Computed properties of Zr5Al2Si3 (R-3m)

Zr5Al2Si3 was derived from Zr5Ga2C3 (R-3m; itself a constructed crystal) by replacing Ga by Zn, then replacing Zn by Al, then replacing C by Si.

We optimised the atoms and lattice with plane-wave r2SCAN in our DFT code, keeping the symmetry. For comparison we relaxed it with the hybrid HSE06 (our DFT code), PBEsol (our DFT code) and the machine-learned potential PET-OMat-S.

Computing times, on virtual CPUs of a shared AMD EPYC server
Method | k-points | One run
r2SCAN (our DFT code) | 10×10×10 | 1.9 min on 1 CPU
PBEsol (our DFT code) | 10×10×10 | 81 s on 1 CPU
MS1 (VASP) | 10×10×10 | not given
r2SCAN+D3(BJ)-ATM (our DFT code) | 10×10×10 | 71 s on 1 CPU
HSE06 (our DFT code) | 10×10×10 | 45 s on 16 CPUs
PET-OMat-S | n/a | under 1 s on 1 CPU
One run is the wall time to compute the 10-atom cell from scratch, at fixed geometry with those k-points, plus any analysis of its bands, orbitals and charges, which differs between methods.

A machine-learned potential finds that this structure, once disturbed, distorts and gains at least 7 meV per atom. HSE06 tends to make a metal's bands too wide and its moments too large, so a GGA is often nearer to measurement. The density of states is a broadened average over interpolated bands, and can be 20% or more from the value at the Fermi level itself.

The crystal is trigonal (R-3m). Its primitive cell in extended XYZ format, in Å:
10
Lattice="-1.8504 3.205 0 1.8504 3.205 0 -1.8504 -1.0683 -17.64" pbc="T T T"
Si -1.85 1.068 -8.82
Si -1.85 1.068 -16.014
Si 0 4.273 -1.626
Al 0 2.137 -12.432
Al -1.85 3.205 -5.208
Zr 0 0 0
Zr 0 2.137 -7.264
Zr -1.85 3.205 -10.376
Zr 0 2.137 -3.155
Zr -1.85 3.205 -14.485

At 0 K, PET-OMat-S finds it unstable, with imaginary vibration in a supercell of 40 atoms (down to 106i cm⁻¹).

Property | r2SCAN | HSE06 | PBEsol | PET-OMat-S
Formation energy (eV/atom) | −0.474 | −0.510 | −0.457 | −0.435
Volume per atom (Å³) | 20.92 | 20.67 | 20.27 | 20.84
Bulk modulus (GPa) | n/a | n/a | n/a | 93
Density of states at E_F (states/eV per atom) | 0.48 | 0.37 | 0.60 | n/a

It has no band gap in r2SCAN, and the states at the Fermi level are mainly Zr d. It has none in HSE06 either.